Relaxed structures: Sr2HfIrO6

One point defect at a time was put into Sr2HfIrO6: Sr vacancy; Sr interstitial. The perfect cell has 30 atoms. Its lattice was held, and the atoms relaxed.

A neutral Sr interstitial in Sr2HfIrO6 (C2/m), 30-atom cell, spin-polarized, relaxed in r2SCAN:
31
Lattice="-3.3171 0 4.6595 6.5018 0 4.6522 -4.9094 8.4909 0.0037" pbc="T T T"
O -0.559 1.581 1.125
O -0.993 4.597 1.471
Sr -3.465 5.79 1.548
Ir -1.713 2.848 2.303
O 2.102 1.372 3.214
O -2.317 1.188 3.282
Sr -0.062 0.043 3.477
O -2.975 4.026 3.529
O 2.244 4.35 3.497
Sr 0.014 5.739 3.496
O -2.332 6.989 3.47
O -0.278 3.135 3.639
O -5.004 6.081 3.674
O -0.131 8.452 3.667
Hf 1.452 2.798 4.517
Hf -8.128 8.441 4.665
Hf -3.219 5.757 4.776
O 3.286 2.359 5.542
O 0.548 1.375 5.647
O -1.481 5.403 5.662
O -6.436 8.247 5.666
Sr -1.419 8.315 5.71
Sr -1.689 2.841 5.755
O 0.846 7.049 5.865
O -3.733 7.256 5.968
O 1.057 4.105 6.169
Ir -0.042 5.666 7.009
Ir -4.956 8.458 6.956
Sr 2.014 1.999 7.399
O -1.104 7.04 7.937
Sr 1.095 3.878 8.898

A neutral Sr interstitial in Sr2HfIrO6 (C2/m), 30-atom cell, spin-polarized, relaxed in PBEsol (doubtful):
31
Lattice="-3.2983 0 4.6377 6.4733 0 4.6363 -4.8858 8.449 0.0007" pbc="T T T"
O -0.56 1.59 1.124
O -0.988 4.572 1.474
Sr -3.451 5.775 1.552
Ir -1.713 2.835 2.288
O -2.307 1.18 3.248
O 2.086 1.35 3.207
O 2.238 4.312 3.45
Sr -0.067 0.045 3.471
O -2.962 3.995 3.506
Sr 0.022 5.714 3.478
O -2.308 6.952 3.453
O -0.29 3.119 3.622
O -4.974 6.057 3.649
O -0.131 8.406 3.653
Hf 1.447 2.783 4.494
Hf -8.091 8.405 4.641
Hf -3.194 5.725 4.754
O 3.28 2.332 5.519
O 0.535 1.376 5.631
O -1.455 5.373 5.634
O -6.399 8.219 5.639
Sr -1.673 2.824 5.738
Sr -1.406 8.265 5.69
O 0.847 7.021 5.854
O -3.707 7.221 5.943
O 1.07 4.097 6.134
Ir -4.927 8.417 6.926
Ir -0.029 5.635 6.978
Sr 2 1.992 7.367
O -1.093 6.996 7.912
Sr 1.093 3.865 8.867
